Relaxed structures: P-42m AgIn5Se8(001) on Pca21 PtGeSe(010)

2 cells of AgIn5Se8(001) on 2 of PtGeSe(010), with [100] along [100]; the film is strained by +3.9% and +3.5% in the plane and −4.6% along its normal. The learned potential PET-MAD placed the film on the substrate, for up to three pairs of terminations. DFT then relaxed up to 6 Å on each side of the interface, with the rest of the substrate held and the rest of the film rigid, and the same atoms of each slab alone.

The interface (4 Ag, 32 Ge, 20 In, 32 Pt and 64 Se atoms), relaxed in r2SCAN+rVV10:
152
Lattice="0 6.0374 0 -12.0197 0 0 0 0 60.48" pbc="T T F"
Se -11.313 3.715 7.836
Se -5.303 3.715 7.836
Se -8.309 5.343 7.838
Se -2.299 5.343 7.838
Pt -9.036 3.028 8.715
Pt -3.026 3.028 8.715
Pt -6.029 6.031 8.713
Pt -0.019 6.031 8.713
Ge -9.737 0.704 9.25
Ge -3.727 0.704 9.25
Ge -6.731 2.317 9.249
Ge -0.721 2.317 9.249
Ge -9.771 3.743 10.894
Ge -3.761 3.743 10.894
Ge -6.767 5.313 10.891
Ge -0.757 5.313 10.891
Pt -6.018 3.059 11.548
Pt -0.008 3.059 11.548
Pt -9.024 5.999 11.548
Pt -3.014 5.999 11.548
Se -11.343 0.713 12.292
Se -5.334 0.713 12.292
Se -8.335 2.306 12.294
Se -2.325 2.306 12.294
Se -11.327 3.721 13.97
Se -5.317 3.721 13.97
Se -8.322 5.335 13.97
Se -2.312 5.335 13.97
Pt -11.998 0.053 14.721
Pt -5.988 0.053 14.721
Pt -8.993 2.965 14.721
Pt -2.983 2.965 14.721
Ge -9.723 0.715 15.422
Ge -3.713 0.715 15.422
Ge -6.718 2.304 15.422
Ge -0.708 2.304 15.422
Ge -9.723 3.734 16.947
Ge -3.713 3.734 16.947
Ge -6.718 5.322 16.947
Ge -0.708 5.322 16.947
Pt -11.998 3.072 17.648
Pt -5.988 3.072 17.648
Pt -8.993 5.984 17.648
Pt -2.983 5.984 17.648
Se -11.327 0.702 18.399
Se -5.317 0.702 18.399
Se -8.322 2.316 18.399
Se -2.312 2.316 18.399
Se -11.327 3.721 20.062
Se -5.317 3.721 20.062
Se -8.322 5.335 20.062
Se -2.312 5.335 20.062
Pt -11.998 0.053 20.814
Pt -5.988 0.053 20.814
Pt -8.993 2.965 20.814
Pt -2.983 2.965 20.814
Ge -9.723 0.715 21.515
Ge -3.713 0.715 21.515
Ge -6.718 2.304 21.515
Ge -0.708 2.304 21.515
Ge -9.723 3.734 23.04
Ge -3.713 3.734 23.04
Ge -6.718 5.322 23.04
Ge -0.708 5.322 23.04
Pt -11.998 3.072 23.741
Pt -5.988 3.072 23.741
Pt -8.993 5.984 23.741
Pt -2.983 5.984 23.741
Se -11.327 0.702 24.492
Se -5.317 0.702 24.492
Se -8.322 2.316 24.492
Se -2.312 2.316 24.492
Se -11.346 3.714 26.17
Se -5.307 3.726 26.165
Se -8.325 5.329 26.154
Se -2.324 5.332 26.182
Pt -5.979 0.045 26.899
Pt -0.004 0.028 26.92
Pt -9.012 2.976 26.901
Pt -2.987 2.972 26.949
Ge -9.763 0.723 27.562
Ge -6.746 2.292 27.56
Ge -0.734 2.28 27.619
Ge -3.718 0.718 27.653
Ge -9.74 3.723 29.148
Ge -6.701 5.325 29.115
Ge -3.705 3.739 29.215
Ge -0.71 5.306 29.187
Pt -12.008 3.016 29.818
Pt -6.006 3.015 29.765
Pt -9.001 6.005 29.754
Pt -2.985 6.019 29.883
Se -8.298 2.343 30.537
Se -11.297 0.623 30.576
Se -5.318 0.633 30.613
Se -2.273 2.342 30.649
Ag -7.139 4.676 31.872
Se -11.27 3.084 32.531
Se -2.163 5.522 32.46
Se -5.334 3.014 32.721
Se -8.803 0.23 32.874
In -1.204 1.698 33.526
In -7.101 1.712 34.115
In -4.011 4.765 34.068
In -10.275 4.671 34.264
Se -2.442 3.118 35.488
Se -5.681 0.021 35.645
Se -11.851 0.224 35.592
Se -8.473 3.312 35.735
In -10.092 1.643 36.896
In -4.082 1.643 36.896
Se -8.47 0.012 38.138
Se -2.461 0.012 38.138
Se -11.705 3.28 38.135
Se -5.695 3.28 38.135
In -7.084 1.646 39.75
In -1.074 1.646 39.75
In -10.092 4.664 39.764
In -4.082 4.664 39.764
Se -11.452 0.281 41.211
Se -5.443 0.281 41.211
Se -8.715 3.022 41.211
Se -2.705 3.022 41.211
Ag -7.08 4.671 42.494
Ag -1.071 4.671 42.494
Se -8.725 0.277 43.776
Se -2.715 0.277 43.776
Se -11.465 3.016 43.782
Se -5.455 3.016 43.782
In -7.091 1.646 45.239
In -1.081 1.646 45.239
In -10.094 4.668 45.225
In -4.085 4.668 45.225
Se -11.713 0.013 46.855
Se -5.703 0.013 46.855
Se -8.479 3.279 46.854
Se -2.469 3.279 46.854
In -10.092 1.643 48.091
In -4.082 1.643 48.091
Se -8.457 0.055 49.337
Se -5.718 3.233 49.335
Se -2.489 0 49.364
Se -11.688 3.289 49.358
In -1.079 1.648 50.93
In -7.087 1.645 51.032
In -9.972 4.628 50.972
In -4.212 4.694 50.975
Se -11.357 0.353 52.403
Se -2.818 2.937 52.409
Se -5.603 0.142 52.481
Se -8.573 3.147 52.477
Ag -1.081 4.667 52.589

The strained slab of P-42m AgIn5Se8(001) alone (4 Ag, 20 In and 32 Se atoms), relaxed in r2SCAN+rVV10:
56
Lattice="0 6.0374 0 -12.0197 0 0 0 0 33.6" pbc="T T F"
Ag -7.068 4.633 6.708
Se -2.551 0.12 6.82
Se -11.594 3.123 6.815
Se -8.806 0.325 6.885
Se -5.325 2.906 6.886
In -1.056 1.618 8.26
In -10.194 4.602 8.319
In -3.94 4.667 8.322
In -7.064 1.614 8.363
Se -8.477 3.257 9.931
Se -5.659 6.005 9.935
Se -11.709 0.026 9.954
Se -2.429 3.206 9.958
In -10.072 1.61 11.199
In -4.062 1.61 11.199
Se -11.685 3.248 12.438
Se -5.675 3.248 12.438
Se -8.45 6.017 12.441
Se -2.44 6.017 12.441
In -7.063 1.613 14.052
In -1.053 1.613 14.052
In -10.072 4.631 14.066
In -4.062 4.631 14.066
Se -11.432 0.248 15.513
Se -5.422 0.248 15.513
Se -8.694 2.989 15.514
Se -2.685 2.989 15.514
Ag -7.06 4.639 16.797
Ag -1.05 4.639 16.797
Se -8.705 0.244 18.078
Se -2.695 0.244 18.078
Se -11.444 2.984 18.085
Se -5.434 2.984 18.085
In -7.071 1.613 19.542
In -1.061 1.613 19.542
In -10.074 4.636 19.528
In -4.064 4.636 19.528
Se -8.459 3.247 21.157
Se -2.449 3.247 21.157
Se -11.693 6.018 21.158
Se -5.683 6.018 21.158
In -10.072 1.61 22.393
In -4.062 1.61 22.393
Se -8.436 0.022 23.64
Se -5.698 3.2 23.637
Se -11.668 3.256 23.661
Se -2.468 6.005 23.667
In -1.058 1.615 25.232
In -7.066 1.612 25.335
In -9.951 4.595 25.274
In -4.191 4.662 25.278
Se -11.336 0.32 26.706
Se -2.798 2.904 26.712
Se -5.582 0.11 26.784
Se -8.552 3.115 26.779
Ag -1.061 4.635 26.892
